Relaxed structures from a DFT study of these cases:
- MoCl5 adsorbed on a full inhibitor layer of benzenethiol (bound by PhSH → C6H5* + S* + ½ H2; 2.0 per nm²) on bare W(110)
- the reaction [S]* + MoCl5 → Cl* + [S]MoCl4* at a full inhibitor layer of benzenethiol (bound by PhSH → C6H5* + S* + ½ H2; 2.0 per nm²) on bare W(110)
- the reaction MoCl5 → MoCl4* + Cl* at a full inhibitor layer of benzenethiol (bound by PhSH → C6H5* + S* + ½ H2; 2.0 per nm²), less one molecule per cell, on bare W(110)

They can include metastable forms and reference structures, such as a clean host or a free molecule. Learned potentials proposed many of the starting structures, and made any amorphous part.

A molecule (Cl4MoS), relaxed in r2SCAN+rVV10:
6
Cl4MoS
S -0.159 -0.086 -2.102
Mo -0.003 -0.002 -0.037
Cl -1.556 -1.501 0.719
Cl 1.637 1.545 0.353
Cl -1.486 1.627 0.583
Cl 1.566 -1.584 0.484

A slab (C12Cl5H10MoS2W84, net moment 1.1 μB), relaxed in r2SCAN+rVV10 with the first 42 atoms held:
114
Lattice="12.9382 0 0 -5.9863 11.47 0 0 0 25" pbc="T T F"
W 3.862 0.273 6
W 11.586 0.819 6
W 6.373 1.365 6
W 1.159 1.912 6
W 8.883 2.458 6
W 3.669 3.004 6
W -1.545 3.55 6
W 6.179 4.096 6
W 0.965 4.643 6
W 8.69 5.189 6
W 3.476 5.735 6
W -1.738 6.281 6
W 5.986 6.827 6
W 0.772 7.374 6
W 8.497 7.92 6
W 3.283 8.466 6
W -1.931 9.012 6
W 5.793 9.558 6
W 0.579 10.104 6
W -4.635 10.651 6
W 3.09 11.197 6
W 0 0 8.235
W 7.724 0.546 8.235
W 2.51 1.092 8.235
W 10.235 1.639 8.235
W 5.021 2.185 8.235
W -0.193 2.731 8.235
W 7.531 3.277 8.235
W 2.317 3.823 8.235
W 10.042 4.37 8.235
W 4.828 4.916 8.235
W -0.386 5.462 8.235
W 7.338 6.008 8.235
W 2.124 6.554 8.235
W -3.09 7.101 8.235
W 4.635 7.647 8.235
W -0.579 8.193 8.235
W 7.145 8.739 8.235
W 1.931 9.285 8.235
W -3.283 9.832 8.235
W 4.441 10.378 8.235
W -0.772 10.924 8.235
W 3.663 3.029 10.447
W 8.697 5.169 10.436
W -1.751 6.296 10.413
W -4.634 10.641 10.435
W 3.852 0.279 10.474
W 11.59 0.829 10.474
W 6.386 1.341 10.483
W 1.169 1.916 10.504
W 8.872 2.453 10.481
W -1.522 3.534 10.455
W 6.186 4.106 10.505
W 0.964 4.64 10.479
W 3.477 5.736 10.513
W 5.974 6.825 10.481
W 0.784 7.365 10.453
W 8.48 7.92 10.482
W 3.262 8.495 10.453
W -1.933 9.01 10.453
W 5.796 9.552 10.496
W 0.578 10.113 10.481
W 3.09 11.215 10.485
W 2.537 1.092 12.633
W 4.99 2.225 12.614
W 10.066 4.386 12.567
W -0.456 5.491 12.6
W 2.103 6.591 12.612
W -3.087 7.048 12.639
W -0.577 8.21 12.647
W 1.913 9.321 12.608
W -3.268 9.817 12.64
W -5.946 11.424 12.632
W 7.699 0.555 12.737
W 10.313 1.593 12.699
W 7.523 3.256 12.674
W 2.4 3.782 12.748
W 7.404 5.989 12.685
W 4.555 7.681 12.65
W 7.136 8.716 12.683
W -0.136 2.784 12.77
W 4.826 4.971 12.781
W 4.402 10.344 12.751
W -0.791 10.956 12.838
C 12.131 1.505 14.316
C -2.4 8.109 14.314
S 0.723 4.556 14.377
S 6.067 7.066 14.386
Cl 8.64 4.56 14.539
C 0.09 0.424 14.774
C -1.016 8.008 14.799
C -3.15 9.304 14.752
C 10.751 1.447 14.854
Cl 3.694 4.384 14.916
C -2.398 10.515 14.879
C 6.484 10.588 14.886
Mo 5.511 2.722 14.993
C -0.283 9.21 14.966
C 5.04 10.449 14.991
C -0.95 10.489 14.984
C 10.242 0.141 15.114
H 1.046 0.675 15.222
Cl 7.476 1.314 15.203
H -0.637 7.076 15.199
H -4.061 9.17 15.321
H 7.079 9.782 15.305
H -2.863 11.403 15.297
H 10.327 2.299 15.378
H 0.731 9.177 15.364
H 4.648 9.528 15.408
H 9.271 0.018 15.563
H -0.488 11.275 15.562
Cl 6.374 4.369 16.464
Cl 4.299 1.634 16.677

A slab (C12Cl5H10MoS2W84, net moment 0.7 μB), relaxed in r2SCAN+rVV10 with the first 42 atoms held:
114
Lattice="12.9382 0 0 -5.9863 11.47 0 0 0 25" pbc="T T F"
W 3.862 0.273 6
W 11.586 0.819 6
W 6.373 1.365 6
W 1.159 1.912 6
W 8.883 2.458 6
W 3.669 3.004 6
W -1.545 3.55 6
W 6.179 4.096 6
W 0.965 4.643 6
W 8.69 5.189 6
W 3.476 5.735 6
W -1.738 6.281 6
W 5.986 6.827 6
W 0.772 7.374 6
W 8.497 7.92 6
W 3.283 8.466 6
W -1.931 9.012 6
W 5.793 9.558 6
W 0.579 10.104 6
W -4.635 10.651 6
W 3.09 11.197 6
W 0 0 8.235
W 7.724 0.546 8.235
W 2.51 1.092 8.235
W 10.235 1.639 8.235
W 5.021 2.185 8.235
W -0.193 2.731 8.235
W 7.531 3.277 8.235
W 2.317 3.823 8.235
W 10.042 4.37 8.235
W 4.828 4.916 8.235
W -0.386 5.462 8.235
W 7.338 6.008 8.235
W 2.124 6.554 8.235
W -3.09 7.101 8.235
W 4.635 7.647 8.235
W -0.579 8.193 8.235
W 7.145 8.739 8.235
W 1.931 9.285 8.235
W -3.283 9.832 8.235
W 4.441 10.378 8.235
W -0.772 10.924 8.235
W 3.681 3.013 10.447
W 8.691 5.173 10.449
W -1.754 6.299 10.425
W -4.631 10.652 10.424
W 3.856 0.269 10.471
W 11.592 0.833 10.476
W 6.385 1.349 10.488
W 1.161 1.918 10.49
W 8.873 2.438 10.458
W -1.547 3.545 10.483
W 6.176 4.096 10.493
W 0.959 4.653 10.465
W 3.47 5.739 10.499
W 5.977 6.817 10.506
W 0.785 7.363 10.463
W 8.489 7.914 10.474
W 3.274 8.479 10.472
W -1.934 9.005 10.455
W 5.79 9.561 10.484
W 0.591 10.107 10.474
W 3.093 11.207 10.479
W 2.491 1.033 12.617
W 7.513 3.266 12.635
W 10.047 4.385 12.586
W -0.469 5.493 12.614
W 7.175 8.79 12.63
W 1.939 9.3 12.602
W 7.69 0.547 12.73
W 10.28 1.595 12.692
W 4.982 2.205 12.681
W -0.174 2.833 12.745
W 2.383 3.785 12.66
W 7.392 6.006 12.73
W 2.122 6.549 12.654
W -3.089 7.026 12.667
W 4.605 7.655 12.684
W -0.576 8.222 12.662
W -3.281 9.829 12.655
W 4.414 10.359 12.745
W -5.941 11.464 12.655
W 4.805 4.936 12.762
W -0.746 10.916 12.755
C 12.09 1.611 14.323
S 1.014 4.86 14.346
C -2.387 8.124 14.317
S 6.333 7.447 14.394
Cl 3.252 2.275 14.62
C 0.069 0.565 14.814
C -0.985 8.127 14.793
C -3.201 9.24 14.82
C 10.711 1.517 14.853
Mo 5.979 3.172 14.872
Cl 8.106 4.417 14.855
C -0.354 9.402 14.93
C -2.577 10.478 15.039
C 5.086 10.53 14.993
C -1.138 10.618 14.968
C 6.518 10.733 14.992
C 10.238 0.194 15.088
Cl 7.41 1.152 15.115
H 1.025 0.854 15.228
Cl 4.566 5.05 15.224
H -4.171 9.023 15.244
H -0.563 7.254 15.276
H 0.662 9.458 15.318
H 10.253 2.353 15.372
H 4.708 9.594 15.389
H 7.135 9.968 15.443
H 5.279 0.002 15.477
H 9.268 0.039 15.526
H -3.128 11.28 15.512
Cl 5.48 2.497 17.116

A slab (C12Cl5H10MoS2W84, net moment 0.9 μB), relaxed in r2SCAN+rVV10 with the first 42 atoms held:
114
Lattice="12.9382 0 0 -5.9863 11.47 0 0 0 25" pbc="T T F"
W 3.862 0.273 6
W 11.586 0.819 6
W 6.373 1.365 6
W 1.159 1.912 6
W 8.883 2.458 6
W 3.669 3.004 6
W -1.545 3.55 6
W 6.179 4.096 6
W 0.965 4.643 6
W 8.69 5.189 6
W 3.476 5.735 6
W -1.738 6.281 6
W 5.986 6.827 6
W 0.772 7.374 6
W 8.497 7.92 6
W 3.283 8.466 6
W -1.931 9.012 6
W 5.793 9.558 6
W 0.579 10.104 6
W -4.635 10.651 6
W 3.09 11.197 6
W 0 0 8.235
W 7.724 0.546 8.235
W 2.51 1.092 8.235
W 10.235 1.639 8.235
W 5.021 2.185 8.235
W -0.193 2.731 8.235
W 7.531 3.277 8.235
W 2.317 3.823 8.235
W 10.042 4.37 8.235
W 4.828 4.916 8.235
W -0.386 5.462 8.235
W 7.338 6.008 8.235
W 2.124 6.554 8.235
W -3.09 7.101 8.235
W 4.635 7.647 8.235
W -0.579 8.193 8.235
W 7.145 8.739 8.235
W 1.931 9.285 8.235
W -3.283 9.832 8.235
W 4.441 10.378 8.235
W -0.772 10.924 8.235
W -1.769 6.297 10.448
W -4.633 10.656 10.43
W 3.858 0.262 10.475
W 11.597 0.835 10.478
W 6.389 1.349 10.481
W 1.165 1.917 10.495
W 8.876 2.463 10.452
W 3.696 3.005 10.465
W -1.545 3.538 10.476
W 6.181 4.108 10.477
W 0.963 4.646 10.459
W 8.687 5.16 10.455
W 3.466 5.732 10.5
W 5.956 6.839 10.459
W 0.782 7.359 10.458
W 8.493 7.933 10.485
W 3.268 8.48 10.475
W -1.941 8.999 10.475
W 5.791 9.57 10.488
W 0.58 10.086 10.467
W 3.09 11.211 10.474
W 7.733 0.5 12.601
W 2.487 1.034 12.619
W 5.013 2.179 12.602
W -0.437 5.475 12.583
W 7.295 6.05 12.611
W 7.18 8.808 12.64
W 1.93 9.255 12.61
W 0.011 0.016 12.679
W 10.256 1.641 12.673
W 7.528 3.274 12.718
W 2.383 3.792 12.673
W 10.009 4.368 12.656
W 2.133 6.532 12.668
W 4.61 7.646 12.673
W -0.58 8.203 12.684
W -3.265 9.829 12.695
W -0.717 10.928 12.748
W -0.163 2.825 12.756
W 4.83 4.912 12.761
W -3.11 7.021 12.75
W 4.402 10.371 12.768
C 12.032 1.643 14.35
C -2.356 8.267 14.291
S 1.018 4.868 14.368
S 6.331 7.452 14.431
Cl 3.33 2.269 14.56
C -0.136 0.49 14.847
C 10.631 1.69 14.818
C -0.968 8.165 14.812
C 9.951 0.442 14.941
Mo 7.1 4.985 14.903
Cl 9.697 5.254 14.942
C -3.123 9.389 14.862
C -0.265 9.393 14.955
C -0.983 10.647 14.991
C 4.695 10.667 14.988
C 6.134 10.74 15.043
C -2.419 10.585 15.087
Cl 7.312 2.575 15.16
Cl 4.733 4.908 15.232
H 8.929 0.43 15.311
H 0.843 0.64 15.286
H 10.23 2.575 15.298
H -0.621 7.265 15.309
H -4.089 9.22 15.323
H 0.758 9.386 15.33
H 5.505 0.037 15.426
H 4.215 9.81 15.449
H 6.659 9.895 15.471
H -2.929 11.422 15.545
Cl 7.428 5.609 17.184
